Relaxed structures: P-6m2 MoC(10-10) on Pm-3m BaSnO3(100)

2 cells of MoC(10-10) on 1 of BaSnO3(100), with [1-21-3] along [010]; the film is strained by +3.4% and +0.2% in the plane and −1.2% along its normal. The learned potential PET-MAD placed the film on the substrate, for up to three pairs of terminations. DFT then relaxed up to 6 Å on each side of the interface, with the rest of the substrate held and the rest of the film rigid, and the same atoms of each slab alone.

The interface (5 Ba, 10 C, 10 Mo, 15 O and 5 Sn atoms), relaxed in r2SCAN+rVV10:
45
Lattice="4.1233 0 0 0 4.1233 0 0 0 44.8" pbc="T T F"
O 2.059 2.06 6.914
Ba 0.001 4.122 7.038
O 0 2.06 8.974
Sn 2.061 2.059 8.953
O 2.062 4.122 8.974
O 2.061 2.062 11.023
Ba 4.121 4.12 11.053
O 2.062 0 13.087
O 0 2.062 13.087
Sn 2.062 2.062 13.087
Ba 0 0 15.148
O 2.062 2.062 15.148
O 2.062 0 17.21
O 0 2.062 17.21
Sn 2.062 2.062 17.21
Ba 0 0 19.272
O 2.062 2.062 19.272
O 2.063 0 21.341
O 0 2.062 21.341
Sn 2.062 2.062 21.324
O 2.063 2.063 23.373
Ba 0 4.122 23.444
Sn 2.063 2.062 25.397
O 2.064 0.001 25.517
O 0.001 2.062 25.519
C 2.063 2.062 27.514
C 0.002 0.001 27.665
Mo 2.064 0.001 28.085
Mo 0.003 2.063 28.084
C 3.091 1.032 29.784
C 1.034 3.09 29.784
Mo 1.035 1.033 30.591
Mo 3.093 3.091 30.591
C 2.064 2.06 32.252
C 0.002 4.122 32.252
Mo 2.062 0.002 33.08
Mo 0.001 2.064 33.08
C 3.092 1.029 34.746
C 1.03 3.09 34.746
Mo 1.033 1.033 35.575
Mo 3.095 3.094 35.575
C 2.064 2.059 37.321
C 0.002 4.12 37.321
Mo 2.067 0 37.967
Mo 0.005 2.062 37.967

The strained slab of P-6m2 MoC(10-10) alone (10 C and 10 Mo atoms), relaxed in r2SCAN+rVV10:
20
Lattice="4.1233 0 0 0 4.1233 0 0 0 24" pbc="T T F"
C 0.005 0.001 6.774
C 2.066 2.063 6.774
Mo 2.066 0.001 7.314
Mo 0.004 2.063 7.314
C 3.098 1.032 9.023
C 1.036 3.094 9.023
Mo 1.036 1.032 9.818
Mo 3.097 3.093 9.818
C 2.067 2.061 11.484
C 0.005 4.122 11.484
Mo 2.065 0.003 12.312
Mo 0.004 2.064 12.312
C 3.095 1.03 13.978
C 1.033 3.091 13.978
Mo 1.036 1.034 14.807
Mo 3.098 3.095 14.807
C 2.067 2.059 16.553
C 0.005 4.121 16.553
Mo 2.07 0.001 17.2
Mo 0.008 2.062 17.2

The interface (5 Ba, 10 C, 10 Mo, 15 O and 5 Sn atoms), relaxed in r2SCAN+rVV10:
45
Lattice="4.1233 0 0 0 4.1233 0 0 0 46.08" pbc="T T F"
O 4.122 2.059 7.133
O 2.064 4.122 7.133
Sn 2.06 2.06 7.151
Ba 4.122 4.12 9.124
O 2.062 2.061 9.177
O 0.001 2.061 11.233
Sn 2.062 2.06 11.239
O 2.064 4.122 11.234
Ba 0 0 13.294
O 2.062 2.062 13.294
O 2.062 0 15.355
O 0 2.062 15.355
Sn 2.062 2.062 15.355
Ba 0 0 17.417
O 2.062 2.062 17.417
O 2.062 0 19.479
O 0 2.062 19.479
Sn 2.062 2.062 19.479
Ba 0.001 0.001 21.519
O 2.062 2.062 21.54
O 2.062 0.001 23.577
O 0.001 2.062 23.577
Sn 2.063 2.062 23.61
Ba 0.003 0 25.521
O 2.062 2.064 25.658
C 2.066 0.008 28.302
C 0.004 2.07 28.302
Mo 2.066 2.07 28.82
Mo 0.004 0.008 28.911
C 1.039 1.042 30.581
C 3.094 3.098 30.581
Mo 3.094 1.041 31.378
Mo 1.037 3.098 31.378
C 2.067 0.006 33.044
C 0.005 2.068 33.044
Mo 0.003 0.01 33.872
Mo 2.065 2.071 33.872
C 1.032 1.037 35.538
C 3.094 3.098 35.538
Mo 3.097 1.041 36.367
Mo 1.036 3.102 36.367
C 2.066 0.005 38.113
C 0.005 2.067 38.113
Mo 0.008 0.008 38.759
Mo 2.069 2.07 38.759
